Relaxed point defects in MgMoN2 (P63/mmc)

Each is one defect in a periodic cell, named by the atoms that it adds and removes. Nearby atoms may have rearranged, and its site needn't be the most stable one. Unless it was free, the lattice is the bulk crystal's, which may come from another functional.

Mo in place of one Mg atom (Mg23Mo25N48, charge +2, atomic moments summing to 1.9 μB), loosely relaxed in r2SCAN:
96
Lattice="8.687 5.0154 0 0 10.0309 0 0 0 10.833" pbc="T T T"
Mo -0.001 0 0.001
Mg 1.468 2.545 0.001
Mg 4.343 2.507 0.001
Mg -0.001 5.016 0.001
Mg 2.895 5.015 0.001
Mg 5.747 5.015 0.001
Mg 1.469 7.485 0
Mg 4.343 7.523 0.001
Mg 7.217 7.561 0.002
Mg 2.938 10.031 0
Mg 5.791 10.031 0.001
Mg 7.218 12.502 0.001
N 2.894 1.672 1.395
N 1.448 4.181 1.403
N 4.34 4.18 1.403
N 7.257 4.193 1.39
N 2.896 6.688 1.403
N 5.791 6.687 1.395
N 8.684 6.665 1.39
N 1.426 9.208 1.39
N 4.344 9.195 1.402
N 7.237 9.198 1.403
N 5.79 11.702 1.403
N 8.686 11.704 1.395
Mo -0.001 0 2.729
Mo 1.455 2.51 2.708
Mo 4.345 2.508 2.707
Mo 0 5.014 2.707
Mo 2.895 5.017 2.709
Mo 5.783 5.021 2.709
Mo 1.445 7.515 2.708
Mo 4.344 7.523 2.707
Mo 7.23 7.528 2.709
Mo 2.902 10.037 2.707
Mo 5.789 10.031 2.709
Mo 7.241 12.531 2.709
N 2.895 1.672 4.014
N 1.448 4.179 4.014
N 4.342 4.179 4.014
N 7.238 4.18 4.016
N -0.001 6.688 4.014
N 2.895 6.687 4.014
N 5.791 6.687 4.014
N 8.686 6.688 4.016
N 1.45 9.194 4.014
N 4.343 9.195 4.014
N 7.239 9.196 4.014
N 5.791 11.703 4.014
Mg 0 0 5.417
Mg 1.448 2.509 5.417
Mg 4.343 2.508 5.417
Mg -0.001 5.016 5.417
Mg 2.895 5.016 5.417
Mg 5.789 5.015 5.418
Mg 1.448 7.522 5.416
Mg 4.343 7.523 5.417
Mg 7.238 7.525 5.418
Mg 2.897 10.032 5.416
Mg 5.791 10.031 5.417
Mg 7.238 12.538 5.417
N 1.448 0.836 6.818
N 0 3.343 6.82
N 2.895 3.344 6.82
N 5.791 3.344 6.821
N 1.447 5.851 6.82
N 4.343 5.851 6.82
N 7.236 5.853 6.82
N 0.001 8.359 6.818
N 2.895 8.36 6.82
N 5.791 8.359 6.82
N 4.344 10.867 6.82
N 7.239 10.868 6.821
Mo -0.001 0 8.106
Mo 1.446 2.515 8.125
Mo 4.341 2.507 8.127
Mo 2.896 5.015 8.125
Mo 5.785 5.009 8.127
Mo 1.456 7.519 8.125
Mo 4.343 7.523 8.127
Mo 7.241 7.532 8.127
Mo 2.903 10.026 8.125
Mo 5.792 10.029 8.125
Mo 8.686 10.032 8.127
Mo 7.232 12.538 8.125
N 0 3.343 9.439
N 2.896 3.345 9.432
N 5.792 3.344 9.439
N 1.449 5.849 9.432
N 7.26 5.839 9.444
N 4.343 5.852 9.432
N 0.002 8.382 9.445
N 2.896 8.359 9.439
N 5.791 8.359 9.432
N 1.429 10.853 9.444
N 4.346 10.866 9.432
N 7.238 10.865 9.431

Mo in place of one Mg atom (Mg23Mo25N48, charge +1, atomic moments summing to 2.7 μB), loosely relaxed in r2SCAN:
96
Lattice="8.687 5.0154 0 0 10.0309 0 0 0 10.833" pbc="T T T"
Mo -0.001 0 0.001
Mg 1.46 2.531 0.001
Mg 4.343 2.508 0.001
Mg 0 5.016 0.001
Mg 2.895 5.015 0
Mg 5.763 5.016 0.002
Mg 1.461 7.499 0
Mg 4.343 7.523 0.001
Mg 7.225 7.547 0.002
Mg 2.923 10.031 0
Mg 5.791 10.032 0
Mg 7.226 12.516 0.001
N 2.895 1.672 1.399
N 1.448 4.179 1.401
N 4.341 4.181 1.402
N 7.239 4.182 1.4
N 0 6.688 1.398
N 2.894 6.687 1.401
N 5.791 6.688 1.399
N 8.684 6.686 1.4
N 1.446 9.196 1.398
N 4.343 9.197 1.401
N 7.237 9.196 1.401
N 5.791 11.703 1.401
Mo 1.456 2.507 2.714
Mo 4.347 2.509 2.708
Mo 0.001 5.012 2.708
Mo 2.895 5.016 2.709
Mo 5.784 5.023 2.714
Mo 1.445 7.514 2.714
Mo 4.339 7.525 2.708
Mo 7.229 7.526 2.714
Mo 0.001 10.03 2.728
Mo 2.901 10.038 2.713
Mo 5.791 10.031 2.71
Mo 7.244 12.531 2.714
N 2.899 1.673 4.02
N 1.448 4.179 4.018
N 4.341 4.179 4.018
N 7.24 4.181 4.022
N 0 6.683 4.02
N 2.896 6.686 4.019
N 5.788 6.689 4.02
N 8.686 6.685 4.022
N 1.448 9.194 4.022
N 4.345 9.196 4.018
N 7.239 9.197 4.018
N 5.792 11.703 4.018
Mg -0.001 0 5.417
Mg 1.448 2.508 5.417
Mg 4.343 2.508 5.417
Mg 0 5.016 5.417
Mg 2.895 5.015 5.417
Mg 5.789 5.015 5.417
Mg 1.448 7.521 5.417
Mg 4.343 7.523 5.417
Mg 7.238 7.525 5.417
Mg 2.897 10.031 5.417
Mg 5.791 10.032 5.417
Mg 7.239 12.538 5.417
N 1.446 0.835 6.813
N 2.894 3.343 6.816
N 5.787 3.342 6.814
N 1.447 5.85 6.817
N 4.342 5.851 6.816
N 7.238 5.852 6.813
N 0 8.361 6.813
N 2.898 8.358 6.814
N 5.791 8.361 6.816
N 8.686 8.363 6.814
N 4.344 10.868 6.816
N 7.239 10.868 6.816
Mo 1.442 2.515 8.12
Mo 4.339 2.508 8.126
Mo 2.896 5.015 8.125
Mo 5.784 5.008 8.121
Mo 8.685 5.016 8.106
Mo 1.457 7.522 8.12
Mo 4.346 7.521 8.126
Mo 7.242 7.532 8.121
Mo 2.901 10.023 8.12
Mo 5.791 10.031 8.125
Mo 8.685 10.034 8.126
Mo 7.229 12.54 8.12
N -0.001 3.343 9.436
N 2.895 3.344 9.433
N 5.792 3.344 9.436
N 1.449 5.85 9.432
N 4.343 5.85 9.433
N 7.24 5.851 9.436
N 0.001 8.36 9.434
N 2.896 8.359 9.436
N 5.792 8.36 9.433
N 1.447 10.865 9.434
N 4.345 10.866 9.432
N 7.238 10.867 9.433

One Mg vacancy (Mg45Mo46N92, charge -2), relaxed in r2SCAN:
183
Lattice="10.1348 7.5232 0 -1.4478 7.5232 10.833 7.2392 -2.5077 10.833" pbc="T T T"
N 2.886 1.666 1.403
N 4.342 4.177 1.398
N 8.655 6.668 1.451
Mo 1.443 2.51 2.721
Mo 4.339 2.507 2.71
Mo 5.788 5.015 2.71
Mo 8.681 5.017 2.723
Mo 7.237 7.518 2.722
Mo 10.135 7.523 2.661
N 2.897 1.674 4.029
N 5.79 1.672 4.019
N 1.447 4.185 4.024
N 4.34 4.179 4.021
N 7.232 4.176 4.028
N 5.785 6.684 4.028
N 8.689 6.688 4.025
N 11.579 6.689 4.023
N 10.134 9.191 4.023
Mg 2.893 0 5.418
Mg 1.445 2.506 5.418
Mg 4.339 2.506 5.417
Mg 7.237 2.506 5.417
Mg 2.892 5.015 5.416
Mg 5.788 5.014 5.418
Mg 8.688 5.015 5.419
Mg 11.583 5.017 5.418
Mg 4.344 7.523 5.417
Mg 7.24 7.523 5.419
Mg 10.134 7.523 5.398
Mg 8.687 10.029 5.418
N 4.337 0.839 6.809
N 7.239 0.84 6.802
N 2.894 3.344 6.815
N 5.788 3.344 6.816
N 8.687 3.344 6.815
N 7.239 5.85 6.818
N 1.451 5.85 6.804
N 4.344 5.851 6.815
N 10.134 5.851 6.817
N 13.025 5.855 6.81
N 5.792 8.358 6.817
N 8.686 8.356 6.817
N 11.579 8.359 6.816
N 10.134 10.861 6.81
Mo 5.787 -0.002 8.112
Mo 4.34 2.506 8.126
Mo 7.239 2.505 8.123
Mo 10.138 2.508 8.125
Mo -0.004 5.013 8.113
Mo 2.894 5.016 8.124
Mo 5.789 5.015 8.127
Mo 8.689 5.012 8.127
Mo 11.583 5.015 8.127
Mo 14.478 5.02 8.113
Mo 4.343 7.525 8.126
Mo 7.238 7.522 8.128
Mo 10.134 7.522 8.124
Mo 13.028 7.524 8.126
Mo 5.794 10.032 8.126
Mo 8.687 10.03 8.126
Mo 11.579 10.031 8.127
N 4.348 0.831 9.434
N 7.24 0.826 9.428
N 10.132 0.831 9.432
N 2.895 3.346 9.437
N 5.792 3.341 9.435
N 8.687 3.34 9.436
N 11.586 3.342 9.437
N 1.44 5.857 9.429
N 4.341 5.853 9.437
N 7.24 5.85 9.438
N 10.137 5.852 9.438
N 13.038 5.851 9.435
N 15.895 5.87 9.385
N 2.889 8.36 9.433
N 5.79 8.362 9.439
N 8.687 8.361 9.438
N 11.582 8.361 9.438
N 7.242 10.875 9.436
N 10.133 10.875 9.436
N 8.688 13.34 9.386
Mg 5.854 -0.111 10.833
Mg 8.623 -0.111 10.832
Mg 4.352 2.488 10.833
Mg 7.239 2.48 10.833
Mg 10.128 2.485 10.833
Mg 13.05 2.517 10.834
Mg 2.874 5.025 10.833
Mg 5.786 5.011 10.833
Mg 8.691 5.009 10.833
Mg 11.609 5.01 10.833
Mg 14.607 5.014 10.834
Mg 1.32 7.524 10.833
Mg 4.317 7.528 10.833
Mg 7.235 7.529 10.834
Mg 10.14 7.527 10.833
Mg 13.052 7.513 10.833
Mg 2.876 10.022 10.833
Mg 5.798 10.054 10.834
Mg 8.687 10.059 10.834
Mg 11.574 10.051 10.834
Mg 7.303 12.649 10.834
Mg 10.072 12.65 10.833
N 5.794 1.664 12.231
N 8.684 1.664 12.231
N 4.344 4.178 12.229
N 7.239 4.178 12.229
N 10.136 4.176 12.228
N 13.037 4.179 12.233
N 2.889 6.688 12.232
N 5.789 6.687 12.229
N 8.687 6.688 12.229
N 11.585 6.686 12.23
N 14.486 6.681 12.237
N 4.34 9.197 12.23
N 7.239 9.199 12.231
N 10.134 9.198 12.231
N 13.031 9.193 12.23
N 5.794 11.707 12.235
N 8.686 11.712 12.238
N 11.578 11.707 12.232
N 7.238 -0.801 12.281
N 0.031 6.668 12.282
Mo 4.347 2.508 13.54
Mo 7.239 2.51 13.54
Mo 10.132 2.507 13.54
Mo 2.898 5.015 13.541
Mo 5.792 5.017 13.543
Mo 8.689 5.017 13.539
Mo 11.583 5.013 13.54
Mo 4.343 7.523 13.54
Mo 7.237 7.526 13.539
Mo 10.137 7.524 13.54
Mo 13.032 7.523 13.543
Mo 5.788 10.031 13.542
Mo 8.687 10.034 13.543
Mo 11.586 10.033 13.541
Mo 1.448 7.518 13.554
Mo 15.93 7.526 13.554
Mo 10.14 12.541 13.555
N 7.24 4.183 14.85
N 8.687 6.689 14.848
N 5.793 1.678 14.857
N 4.347 4.18 14.851
N 10.134 4.18 14.85
N 2.901 6.684 14.857
N 5.793 6.688 14.85
N 11.583 6.687 14.852
N 14.475 6.688 14.863
N 7.239 9.195 14.852
N 10.138 9.194 14.851
N 13.032 9.195 14.851
N 8.687 11.698 14.864
N 11.589 11.7 14.857
Mg 7.239 2.51 16.249
Mg 8.686 5.016 16.247
Mg 4.343 7.522 16.248
Mg 7.238 7.523 16.248
Mg 10.138 7.525 16.248
Mg 8.689 10.032 16.25
Mg 11.587 10.033 16.25
Mg 14.481 10.033 16.249
Mg 13.033 12.538 16.249
Mg 5.792 5.016 16.269
Mg 13.034 7.523 16.25
N 5.792 3.348 17.644
N 4.347 5.85 17.643
N 7.238 5.851 17.642
N 10.141 5.855 17.639
N 8.694 8.363 17.639
N 11.586 8.36 17.645
N 14.479 8.354 17.643
N 10.137 10.867 17.648
N 13.03 10.865 17.637
Mo 8.689 5.02 18.944
Mo 7.245 7.522 18.944
Mo 14.483 10.028 18.946
Mo 5.792 5.016 19.005
Mo 10.139 7.524 18.957
Mo 11.587 10.032 18.957
N 7.272 5.871 20.216
N 11.584 8.362 20.269
N 13.04 10.873 20.264
